Relaxed crystal structures

MoSCl3 (C2/c), relaxed in r2SCAN+D4:
{"group": "C2/c", "cell": {"a": 16.395, "b": 6.442, "c": 12.108, "beta": 131.3}, "sites": [["Mo", "8f", 0.0344, 0.1043, 0.3867], ["S", "8f", 0.077, 0.3752, 0.2911], ["Cl", "8f", 0.0599, 0.2138, 0.0253], ["Cl", "8f", 0.1261, 0.093, 0.8273], ["Cl", "8f", 0.1945, 0.2188, 0.6162]]}

MoSBr (F-43m), relaxed in r2SCAN+D4:
{"group": "F-43m", "cell": {"a": 9.97}, "sites": [["Mo", "16e", 0.4021, 0.4021, 0.4021], ["S", "16e", 0.6318, 0.6318, 0.6318], ["Br", "16e", 0.1276, 0.1276, 0.1276]]}

MoSI (F-43m), relaxed in r2SCAN+D4:
{"group": "F-43m", "cell": {"a": 10.406}, "sites": [["Mo", "16e", 0.4058, 0.4058, 0.4058], ["S", "16e", 0.6271, 0.6271, 0.6271], ["I", "16e", 0.1259, 0.1259, 0.1259]]}

Li3MoCl6 (R3m), relaxed in r2SCAN+D4:
{"group": "R3m", "cell": {"a": 7.388, "c": 25.3}, "sites": [["Mo", "3a", 0, 0, 0.004], ["Mo", "3a", 0, 0, 0.1136], ["Cl", "9b", 0.1601, -0.1601, 0.0604], ["Cl", "9b", -0.1568, 0.1568, -0.0488], ["Cl", "9b", -0.1529, 0.1529, 0.1715], ["Cl", "3a", 0, 0, -0.2636], ["Cl", "3a", 0, 0, 0.2897], ["Cl", "3a", 0, 0, 0.5026], ["Li", "9b", 0.5118, -0.5118, 0.1187], ["Li", "9b", 0.491, -0.491, -0.0869]]}

Li3MoCl6 (R3m), relaxed in r2SCAN+D4:
{"group": "R3m", "cell": {"a": 7.541, "c": 26.922}, "sites": [["Mo", "3a", 0, 0, 0.004], ["Mo", "3a", 0, 0, 0.1084], ["Cl", "9b", 0.1542, -0.1542, 0.0563], ["Cl", "9b", -0.151, 0.151, -0.049], ["Cl", "9b", -0.1531, 0.1531, 0.1613], ["Cl", "3a", 0, 0, -0.265], ["Cl", "3a", 0, 0, 0.2857], ["Cl", "3a", 0, 0, 0.4789], ["Li", "9b", 0.5083, -0.5083, 0.1129], ["Li", "9b", 0.1786, -0.1786, -0.0838]]}

Li3MoCl6 (R3m), relaxed in r2SCAN+D4:
{"group": "R3m", "cell": {"a": 7.565, "c": 25.801}, "sites": [["Mo", "3a", 0, 0, 0.004], ["Mo", "3a", 0, 0, 0.1133], ["Cl", "9b", 0.1532, -0.1532, 0.059], ["Cl", "9b", -0.1523, 0.1523, -0.051], ["Cl", "9b", -0.1522, 0.1522, 0.1677], ["Cl", "3a", 0, 0, -0.2873], ["Cl", "3a", 0, 0, 0.3014], ["Cl", "3a", 0, 0, 0.4985], ["Li", "9b", 0.5092, -0.5092, -0.0025], ["Li", "9b", 0.4986, -0.4986, 0.1877]]}

Ge2MoCl7 (P3), relaxed in r2SCAN+D4:
{"group": "P3", "cell": {"a": 7.383, "c": 12.19}, "sites": [["Mo", "1a", 0, 0, 0.1214], ["Mo", "1a", 0, 0, 0.898], ["Cl", "3d", 0.1258, -0.187, 0.0126], ["Cl", "3d", -0.1128, 0.2058, 0.2401], ["Cl", "3d", -0.1382, 0.1753, 0.7838], ["Ge", "1c", "2/3", "1/3", 0.3184], ["Cl", "3d", 0.5112, 0.5158, 0.5104], ["Cl", "1a", 0, 0, 0.4882], ["Ge", "3d", 0.1651, -0.1694, 0.6226], ["Cl", "1b", "1/3", "2/3", 0.7497]]}

Li3MoCl6 (Cm), relaxed in r2SCAN+D4:
{"group": "Cm", "cell": {"a": 12.743, "b": 7.23, "c": 9.729, "beta": 116.33}, "sites": [["Mo", "2a", 0.0039, 0, 0.0117], ["Mo", "2a", 0.1135, 0, 0.3328], ["Cl", "2a", 0.2192, 0, 0.174], ["Cl", "4b", -0.0167, 0.2433, 0.1728], ["Cl", "2a", -0.21, 0, -0.1497], ["Cl", "4b", 0.0295, 0.2386, -0.1521], ["Cl", "2a", 0.0176, 0, 0.5037], ["Cl", "4b", 0.2437, 0.2345, 0.5029], ["Cl", "2a", -0.2503, 0, 0.2149], ["Cl", "2a", 0.2826, 0, -0.156], ["Cl", "2a", 0.4964, 0, 0.5261], ["Li", "4b", -0.1338, 0.2405, 0.3646], ["Li", "2a", 0.3822, 0, -0.3096], ["Li", "4b", -0.3397, 0.2652, -0.3026], ["Li", "2a", -0.346, 0, -0.0334]]}

Li3MoCl6 (Cm), relaxed in r2SCAN:
{"group": "Cm", "cell": {"a": 12.853, "b": 7.28, "c": 9.808, "beta": 116.51}, "sites": [["Mo", "2a", 0.0039, 0, 0.0117], ["Mo", "2a", 0.1131, 0, 0.3325], ["Cl", "2a", 0.2177, 0, 0.1749], ["Cl", "4b", -0.0164, 0.241, 0.1723], ["Cl", "2a", -0.2093, 0, -0.1488], ["Cl", "4b", 0.0299, 0.2379, -0.1503], ["Cl", "2a", 0.0183, 0, 0.5027], ["Cl", "4b", 0.2427, 0.2331, 0.5023], ["Cl", "2a", -0.249, 0, 0.2161], ["Cl", "2a", 0.2823, 0, -0.1579], ["Cl", "2a", 0.4951, 0, 0.5276], ["Li", "4b", -0.1342, 0.2394, 0.3675], ["Li", "2a", 0.3819, 0, -0.3094], ["Li", "4b", -0.3389, 0.2654, -0.3021], ["Li", "2a", -0.3455, 0, -0.0319]]}
